Relaxed structures from a DFT study of NEt3 adsorbed on bare RuO2(110)

They can include metastable forms and reference structures, such as a clean host or a free molecule. Learned potentials proposed many of the starting structures, and made any amorphous part.

A slab (C6H15NO72Ru36, net moment 10.3 μB), relaxed in r2SCAN+rVV10 with the first 36 atoms held:
130
Lattice="11.253 0 0 -4.1649 10.4539 0 0 0 30" pbc="T T F"
O 0 0 5
O 8.683 1.742 5
O 6.114 3.484 5
O 3.544 5.227 5
O 0.975 6.969 5
O -1.594 8.711 5
O 2.367 0.725 6.229
Ru 4.341 0.871 6.229
Ru 9.967 0.871 6.229
O 6.316 1.017 6.229
O -0.202 2.467 6.229
Ru 1.772 2.613 6.229
Ru 7.398 2.613 6.229
O 3.747 2.759 6.229
O 8.481 4.21 6.229
Ru -0.797 4.356 6.229
Ru 4.829 4.356 6.229
O 1.177 4.501 6.229
O 5.911 5.952 6.229
Ru 2.26 6.098 6.229
Ru 7.886 6.098 6.229
O -1.392 6.244 6.229
O 3.342 7.694 6.229
Ru -0.31 7.84 6.229
Ru 5.316 7.84 6.229
O 7.29 7.986 6.229
O 0.773 9.436 6.229
Ru -2.879 9.582 6.229
Ru 2.747 9.582 6.229
O 4.721 9.728 6.229
O 0 0 7.457
O 8.683 1.742 7.457
O 6.114 3.484 7.457
O 3.544 5.227 7.457
O 0.975 6.969 7.457
O -1.594 8.711 7.457
O 4.345 0.873 8.098
O 1.768 2.619 8.101
O -0.812 4.369 8.114
O 7.888 6.1 8.12
O 5.332 7.833 8.109
O 2.753 9.582 8.099
Ru 5.631 0 9.322
Ru 3.056 1.744 9.317
Ru 0.476 3.494 9.328
Ru 4.039 8.708 9.32
Ru 0 0.003 9.409
O 1.974 0.149 9.37
O 6.712 1.596 9.381
Ru 8.687 1.742 9.412
O -0.595 1.89 9.368
O 4.138 3.341 9.376
Ru 6.114 3.486 9.409
O 8.087 3.632 9.387
O 1.569 5.083 9.376
Ru 3.545 5.23 9.406
Ru 9.157 5.235 9.37
O 5.521 5.373 9.382
O -1.002 6.825 9.394
Ru 0.977 6.971 9.407
Ru 6.618 6.96 9.363
O 2.951 7.117 9.366
O 7.687 8.566 9.391
Ru -1.593 8.715 9.41
O 0.382 8.859 9.372
O 5.116 10.307 9.374
O 1.765 2.612 10.548
O 4.342 0.869 10.555
O -0.806 4.346 10.586
O 5.321 7.835 10.57
O 2.752 9.578 10.557
O 7.873 6.098 10.661
O -0.005 0.012 11.336
O 8.707 1.745 11.337
O 6.112 3.49 11.329
O 3.552 5.249 11.329
O 0.992 6.975 11.328
O -1.586 8.736 11.329
Ru 4.35 0.873 12.406
Ru 1.773 2.621 12.397
Ru 5.328 7.844 12.42
Ru 2.762 9.581 12.407
Ru -0.801 4.372 12.453
O 2.384 0.757 12.596
O 6.316 0.992 12.578
O -0.18 2.494 12.624
Ru 7.405 2.606 12.62
O 3.73 2.742 12.568
O 8.479 4.225 12.617
Ru 4.816 4.355 12.625
O 1.178 4.487 12.562
Ru 7.891 6.102 12.616
O -1.401 6.251 12.572
O 3.366 7.713 12.635
Ru -0.294 7.848 12.613
O 7.284 7.986 12.616
O 0.803 9.459 12.597
Ru -2.88 9.604 12.627
O 4.721 9.714 12.621
Ru 9.979 0.881 12.677
O 5.914 5.974 12.675
Ru 2.263 6.098 12.657
O 6.068 3.42 13.717
O -1.56 8.757 13.729
O 0.01 0.02 13.787
O 8.69 1.74 13.783
O 3.506 5.198 13.772
O 0.981 6.962 13.769
H -0.228 4.92 14.395
H 9.521 3.916 14.733
H -3.204 8.202 14.915
N 8.042 6.117 15.014
H -1.249 6.867 14.996
C -1.068 4.707 15.085
H 5.317 5.533 15.071
H 7.489 4.095 15.192
H 6.47 7.484 15.184
C -1.775 6.02 15.425
C 7.521 7.442 15.477
C 7.323 5.013 15.746
H -0.552 4.29 15.952
C 5.839 5.212 15.967
H 5.406 4.253 16.255
H -1.75 6.143 16.511
H 7.818 4.901 16.718
H 5.627 5.93 16.76
C 7.659 7.759 16.962
H -2.566 8.001 17.232
H 7.057 8.646 17.167
H 7.308 6.962 17.617

A slab (C6H15NO72Ru36, net moment 5.5 μB), relaxed in rev-vdW-DF2 with the first 36 atoms held:
130
Lattice="11.316 0 0 -4.1882 10.5124 0 0 0 30.168" pbc="T T F"
O 0 0 5.028
O 8.732 1.752 5.028
O 6.148 3.503 5.028
O 3.564 5.256 5.028
O 0.981 7.008 5.028
O -1.603 8.76 5.028
O 2.38 0.729 6.264
Ru 4.365 0.876 6.264
Ru 10.023 0.876 6.264
O 6.351 1.023 6.264
O -0.203 2.481 6.264
Ru 1.782 2.628 6.264
Ru 7.439 2.628 6.264
O 3.768 2.775 6.264
O 8.528 4.234 6.264
Ru -0.802 4.38 6.264
Ru 4.856 4.38 6.264
O 1.184 4.526 6.264
O 5.944 5.985 6.264
Ru 2.273 6.132 6.264
Ru 7.93 6.132 6.264
O -1.4 6.279 6.264
O 3.361 7.737 6.264
Ru -0.312 7.884 6.264
Ru 5.346 7.884 6.264
O 7.331 8.031 6.264
O 0.777 9.489 6.264
Ru -2.895 9.636 6.264
Ru 2.762 9.636 6.264
O 4.747 9.783 6.264
O 0 0 7.499
O 8.732 1.752 7.499
O 6.148 3.503 7.499
O 3.564 5.256 7.499
O 0.981 7.008 7.499
O -1.603 8.76 7.499
O 4.37 0.878 8.155
O 1.78 2.635 8.157
O -0.815 4.394 8.17
O 7.933 6.136 8.178
O 5.362 7.878 8.167
O 2.769 9.637 8.156
Ru 5.664 0 9.37
O 1.982 0.143 9.419
O 6.755 1.615 9.431
Ru 3.075 1.754 9.366
O -0.602 1.895 9.417
O 4.169 3.368 9.427
Ru 0.481 3.513 9.374
Ru 6.15 3.506 9.449
O 8.129 3.647 9.431
O 1.584 5.119 9.427
Ru 3.566 5.26 9.447
Ru 9.209 5.266 9.411
O 5.549 5.397 9.428
O -1.001 6.872 9.441
Ru 0.983 7.01 9.448
Ru 6.655 7 9.41
O 2.964 7.15 9.417
O 7.736 8.623 9.441
Ru -1.601 8.764 9.449
Ru 4.062 8.758 9.371
O 0.38 8.902 9.421
O 5.151 10.374 9.427
Ru 0.001 0.004 9.451
Ru 8.736 1.753 9.45
O 4.37 0.877 10.59
O 1.778 2.629 10.585
O -0.81 4.373 10.62
O 5.353 7.881 10.609
O 2.769 9.634 10.595
O 7.92 6.133 10.691
O 0.002 0.017 11.384
O 8.753 1.765 11.382
O 6.156 3.519 11.376
O 3.582 5.277 11.376
O 0.997 7.019 11.376
O -1.593 8.785 11.377
Ru 4.38 0.888 12.467
Ru 1.788 2.646 12.459
Ru -0.799 4.408 12.51
Ru 5.364 7.898 12.486
Ru 2.783 9.645 12.469
O 2.409 0.775 12.611
O 6.351 1.005 12.595
O -0.175 2.522 12.64
O 3.753 2.758 12.586
O 1.188 4.52 12.582
O -1.407 6.291 12.61
O 3.392 7.768 12.643
O 7.329 8.028 12.649
O 0.812 9.527 12.612
O 4.752 9.775 12.628
Ru 10.037 0.899 12.705
Ru 7.458 2.631 12.663
O 8.539 4.264 12.658
Ru 4.852 4.391 12.664
O 5.961 6.024 12.701
Ru 2.282 6.145 12.686
Ru 7.943 6.144 12.678
Ru -0.289 7.9 12.656
Ru -2.887 9.662 12.664
O 6.107 3.443 13.736
O 0.019 0.027 13.795
O 8.734 1.756 13.815
O 3.534 5.224 13.79
O 0.987 7.012 13.795
O -1.561 8.812 13.76
H -0.27 4.914 14.406
H 9.55 3.903 14.852
H -3.165 8.258 14.969
C -1.09 4.716 15.147
H 5.339 5.633 15.121
N 8.094 6.165 15.073
H -1.237 6.887 15.059
H 7.491 4.144 15.233
H 6.542 7.574 15.234
C -1.783 6.04 15.487
C 7.598 7.506 15.534
C 7.346 5.069 15.798
H -0.513 4.334 16.002
C 5.862 5.302 16.023
H 5.405 4.345 16.315
H -1.756 6.159 16.582
H 7.841 4.934 16.778
H 5.663 6.028 16.823
C 7.737 7.827 17.024
H 7.16 8.742 17.22
H -2.538 8.038 17.304
H 7.351 7.042 17.687

A slab (C6H15NO72Ru36, net moment 7.9 μB), relaxed in vdW-DF2 with the first 36 atoms held:
130
Lattice="11.6063 0 0 -4.2956 10.7821 0 0 0 30.942" pbc="T T F"
O 0 0 5.157
O 8.956 1.797 5.157
O 6.306 3.593 5.157
O 3.655 5.391 5.157
O 1.006 7.188 5.157
O -1.644 8.985 5.157
O 2.441 0.748 6.425
Ru 4.477 0.898 6.425
Ru 10.28 0.898 6.425
O 6.514 1.049 6.425
O -0.208 2.545 6.425
Ru 1.828 2.695 6.425
Ru 7.63 2.695 6.425
O 3.865 2.846 6.425
O 8.747 4.342 6.425
Ru -0.822 4.493 6.425
Ru 4.981 4.493 6.425
O 1.214 4.642 6.425
O 6.097 6.139 6.425
Ru 2.331 6.29 6.425
Ru 8.134 6.29 6.425
O -1.436 6.44 6.425
O 3.447 7.936 6.425
Ru -0.32 8.086 6.425
Ru 5.483 8.086 6.425
O 7.519 8.237 6.425
O 0.797 9.732 6.425
Ru -2.969 9.883 6.425
Ru 2.833 9.883 6.425
O 4.869 10.034 6.425
O 0 0 7.691
O 8.956 1.797 7.691
O 6.306 3.593 7.691
O 3.655 5.391 7.691
O 1.006 7.188 7.691
O -1.644 8.985 7.691
O 4.481 0.899 8.365
O 1.826 2.699 8.366
O -0.834 4.503 8.378
O 8.135 6.291 8.389
O 5.496 8.081 8.376
O 2.838 9.883 8.366
Ru 5.807 -0.001 9.616
Ru 3.154 1.798 9.612
Ru 0.495 3.6 9.616
Ru 4.165 8.982 9.616
Ru 0 0.002 9.694
O 2.034 0.148 9.665
O 6.926 1.652 9.673
Ru 8.959 1.798 9.696
O -0.616 1.946 9.663
O 4.273 3.45 9.67
Ru 6.307 3.595 9.694
O 8.338 3.743 9.677
O 1.621 5.246 9.668
Ru 3.657 5.394 9.692
Ru 9.445 5.401 9.655
O 5.693 5.537 9.675
O -1.03 7.044 9.682
Ru 1.007 7.189 9.693
Ru 6.825 7.179 9.656
O 3.042 7.336 9.662
O 7.931 8.838 9.682
Ru -1.644 8.987 9.694
O 0.391 9.131 9.666
O 5.279 10.635 9.669
O 4.48 0.898 10.874
O 1.824 2.696 10.871
O -0.828 4.488 10.894
O 5.489 8.082 10.89
O 2.838 9.881 10.881
O 8.124 6.289 10.972
O -0.003 0.009 11.673
O 8.97 1.803 11.676
O 6.31 3.602 11.667
O 3.663 5.406 11.669
O 1.017 7.192 11.668
O -1.639 9.001 11.667
Ru 4.485 0.903 12.793
Ru 1.828 2.705 12.788
Ru -0.827 4.508 12.815
Ru 5.494 8.091 12.806
Ru 2.845 9.885 12.799
O 6.507 1.024 12.945
O 3.845 2.824 12.935
O 1.206 4.625 12.939
O 2.463 0.786 12.95
Ru 10.289 0.908 13.048
O -0.185 2.578 12.976
Ru 7.641 2.692 13.003
O 8.76 4.365 13.001
Ru 4.972 4.495 12.999
O 6.105 6.173 13.03
Ru 2.332 6.292 13.035
Ru 8.141 6.296 13.005
O -1.444 6.438 12.959
O 3.473 7.963 12.986
Ru -0.303 8.094 12.993
O 7.506 8.23 12.991
O 0.826 9.763 12.952
Ru -2.969 9.903 12.998
O 4.864 10.013 12.978
O 6.274 3.549 14.102
O -1.611 9.025 14.109
O 0.01 0.024 14.165
O 8.96 1.789 14.17
O 3.622 5.367 14.154
O 1.015 7.189 14.159
H -0.505 4.921 14.879
H -3.2 8.438 15.434
H 5.491 5.871 15.531
H 9.708 4.002 15.562
N 8.276 6.342 15.57
H -1.31 6.996 15.573
H 7.597 4.34 15.731
C -1.209 4.826 15.727
H 6.776 7.83 15.653
C -1.881 6.185 16.016
C 7.808 7.73 15.99
C 7.461 5.261 16.285
C 5.961 5.536 16.45
H -0.553 4.548 16.555
H 5.475 4.601 16.733
H -1.867 6.331 17.1
H 5.755 6.27 17.23
H 7.906 5.12 17.278
C 7.9 8.09 17.489
H 7.38 9.041 17.628
H -2.675 8.235 17.812
H 7.432 7.356 18.146
